Relaxed surfaces of SbLiS2 (Pnma)

Miller indices refer to the conventional cell with roughly a = 6.2 Å, b = 4.0 Å, c = 14.4 Å. A slab's termination, or an adsorbate's site, needn't be the most stable one. Unless it was free, the lattice is the bulk crystal's, which may come from another functional.

A (001) slab (4 Li, 8 S and 4 Sb atoms), relaxed in r2SCAN+D4:
16
Lattice="3.8681 0 0 0 5.9785 0 0 0 27.217" pbc="T T F"
S 0.967 5.016 7.088
Li 0.967 1.497 7.254
S 2.901 2.192 8.425
Sb 2.901 4.602 8.73
Sb 0.967 1.437 10.779
S 0.967 3.822 11.102
S 2.901 0.925 12.387
Li 2.901 4.422 12.425
Li 2.901 1.433 14.792
S 2.901 3.914 14.83
S 0.967 0.833 16.115
Sb 0.967 4.426 16.438
Sb 2.901 1.613 18.487
S 2.901 5.181 18.792
Li 0.967 4.486 19.963
S 0.967 2.027 20.129

A (001) slab (4 Li, 8 S and 4 Sb atoms), relaxed in r2SCAN+D4:
16
Lattice="3.8681 0 0 0 5.9785 0 0 0 27.6262" pbc="T T F"
Sb 0.967 1.48 7.257
S 0.967 3.79 7.532
S 2.901 0.828 8.789
Li 2.901 4.322 8.798
Li 2.901 1.43 11.177
S 2.901 3.894 11.239
S 0.967 0.802 12.486
Sb 0.967 4.391 12.86
Sb 2.901 1.587 14.766
S 2.901 5.176 15.141
S 0.967 2.084 16.387
Li 0.967 4.549 16.449
Li 0.967 1.657 18.828
S 0.967 5.15 18.837
S 2.901 2.188 20.094
Sb 2.901 4.499 20.369
